Relaxed surfaces of YPd6O8 (Fm-3m)

Miller indices refer to the conventional cell with roughly a = 9.7 Å. A slab's termination, or an adsorbate's site, needn't be the most stable one. Unless it was free, the lattice is the bulk crystal's, which may come from another functional.

A (111) slab (16 O, 12 Pd and 2 Y atoms), relaxed in RPBE with the first 15 atoms held:
30
Lattice="6.9067 0 0 -3.4534 5.9814 0 0 0 24.9931" pbc="T T F"
O 0 3.988 6.355
Pd -1.685 3.015 6.818
Pd 1.685 3.015 6.818
Pd 0 5.933 6.818
O 3.453 1.994 7.173
O -1.511 3.115 8.868
O 1.511 3.115 8.868
O 0 5.733 8.868
Pd 0 1.994 9.661
Y 3.453 1.994 9.661
Pd -1.727 4.984 9.661
Pd 1.727 4.984 9.661
O 1.511 0.873 10.454
O 5.395 0.873 10.454
O 3.453 4.236 10.454
O 3.453 1.994 12.023
Pd 1.728 0.998 12.489
Pd 5.179 0.998 12.489
Pd 3.453 3.986 12.489
O 0 0 12.95
O 1.959 1.131 14.505
O 4.948 1.131 14.505
O 3.453 3.719 14.505
Y 0 0 15.269
Pd -1.68 3.018 15.253
Pd 1.68 3.018 15.253
Pd 0 5.928 15.253
O 0 2.247 15.992
O -1.507 4.858 15.992
O 1.507 4.858 15.992

A (111) slab (16 O, 12 Pd and 2 Y atoms), relaxed in RPBE with the first 15 atoms held:
30
Lattice="6.9067 0 0 -3.4534 5.9814 0 0 0 24.9931" pbc="T T F"
O 0 2.247 6.51
O -1.508 4.858 6.51
O 1.508 4.858 6.51
Y 0 0 7.24
Pd -1.679 3.018 7.249
Pd 1.679 3.018 7.249
Pd 0 5.927 7.249
O 1.957 1.13 7.998
O 4.95 1.13 7.998
O 3.453 3.722 7.998
O 0 0 9.571
Pd 1.727 0.997 10.012
Pd 5.18 0.997 10.012
Pd 3.453 3.988 10.012
O 3.453 1.994 10.454
O 1.514 0.874 12.054
O 5.393 0.874 12.054
O 3.453 4.233 12.054
Y 3.453 1.994 12.815
Pd 0 1.979 12.854
Pd -1.74 4.992 12.854
Pd 1.74 4.992 12.854
O -1.521 3.109 13.61
O 1.521 3.109 13.61
O 0 5.744 13.61
O 3.453 1.994 15.315
Pd -1.686 3.014 15.661
Pd 1.686 3.014 15.661
Pd 0 5.935 15.661
O 0 3.988 16.116

A (111) slab with OH added as an adsorbate (1 H, 17 O, 12 Pd and 2 Y atoms), relaxed in RPBE with the first 15 atoms held:
32
Lattice="6.9067 0 0 -3.4534 5.9814 0 0 0 24.9931" pbc="T T F"
O 0 2.247 6.51
O -1.508 4.858 6.51
O 1.508 4.858 6.51
Y 0 0 7.24
Pd -1.679 3.018 7.249
Pd 1.679 3.018 7.249
Pd 0 5.927 7.249
O 1.957 1.13 7.998
O 4.95 1.13 7.998
O 3.453 3.722 7.998
O 0 0 9.571
Pd 1.727 0.997 10.012
Pd 5.18 0.997 10.012
Pd 3.453 3.988 10.012
O 3.453 1.994 10.454
O 1.52 0.874 12.044
O 5.391 0.875 12.046
O 3.457 4.228 12.044
Pd 0.01 1.992 12.831
Pd -1.73 4.986 12.834
Pd 1.733 4.976 12.832
Y 3.442 2.001 12.855
O -1.503 3.112 13.599
O 1.52 3.109 13.639
O 0.007 5.728 13.599
O 3.476 1.985 15.258
Pd -1.672 3.005 15.636
Pd 0.019 5.933 15.636
Pd 1.712 3.005 15.694
O -0.013 3.999 16.101
O 2.126 2.779 17.608
H 1.4 3.196 18.108

A (111) slab with O2H added as an adsorbate (1 H, 18 O, 12 Pd and 2 Y atoms), relaxed in RPBE with the first 15 atoms held:
33
Lattice="6.9067 0 0 -3.4534 5.9814 0 0 0 24.9931" pbc="T T F"
O 0 2.247 6.51
O -1.508 4.858 6.51
O 1.508 4.858 6.51
Y 0 0 7.24
Pd -1.679 3.018 7.249
Pd 1.679 3.018 7.249
Pd 0 5.927 7.249
O 1.957 1.13 7.998
O 4.95 1.13 7.998
O 3.453 3.722 7.998
O 0 0 9.571
Pd 1.727 0.997 10.012
Pd 5.18 0.997 10.012
Pd 3.453 3.988 10.012
O 3.453 1.994 10.454
O 1.515 0.873 12.049
O 5.391 0.876 12.047
O 3.455 4.225 12.048
Pd 0 1.991 12.844
Y 3.437 1.968 12.836
Pd -1.722 4.983 12.84
Pd 1.731 4.988 12.837
O -1.522 3.107 13.6
O 1.503 3.142 13.635
O 0.018 5.705 13.65
O 3.395 1.965 15.203
Pd 5.17 2.99 15.63
Pd 1.625 2.876 15.659
Pd -0.166 5.955 15.696
O -0.076 3.919 16.123
O 2.923 0.563 17.589
O 1.993 1.731 17.632
H 1.153 1.274 17.832

A (111) slab with O2H added as an adsorbate (1 H, 18 O, 12 Pd and 2 Y atoms), relaxed in RPBE with the first 15 atoms held:
33
Lattice="6.9067 0 0 -3.4534 5.9814 0 0 0 24.9931" pbc="T T F"
O 0 2.247 6.51
O -1.508 4.858 6.51
O 1.508 4.858 6.51
Y 0 0 7.24
Pd -1.679 3.018 7.249
Pd 1.679 3.018 7.249
Pd 0 5.927 7.249
O 1.957 1.13 7.998
O 4.95 1.13 7.998
O 3.453 3.722 7.998
O 0 0 9.571
Pd 1.727 0.997 10.012
Pd 5.18 0.997 10.012
Pd 3.453 3.988 10.012
O 3.453 1.994 10.454
O 1.517 0.875 12.049
O 3.454 4.232 12.049
O 5.39 0.877 12.051
Pd 0.007 1.989 12.845
Y 3.444 2 12.833
Pd -1.734 4.99 12.847
Pd 1.735 4.983 12.845
O -1.509 3.112 13.608
O 1.526 3.108 13.646
O 0.005 5.734 13.609
O 3.462 1.991 15.243
Pd -1.703 3.006 15.641
Pd 0 5.957 15.642
Pd 1.704 3.009 15.679
O -0.03 4.007 16.137
O 2.089 2.794 17.612
H 0.457 3.71 17.877
O 1.126 3.317 18.505
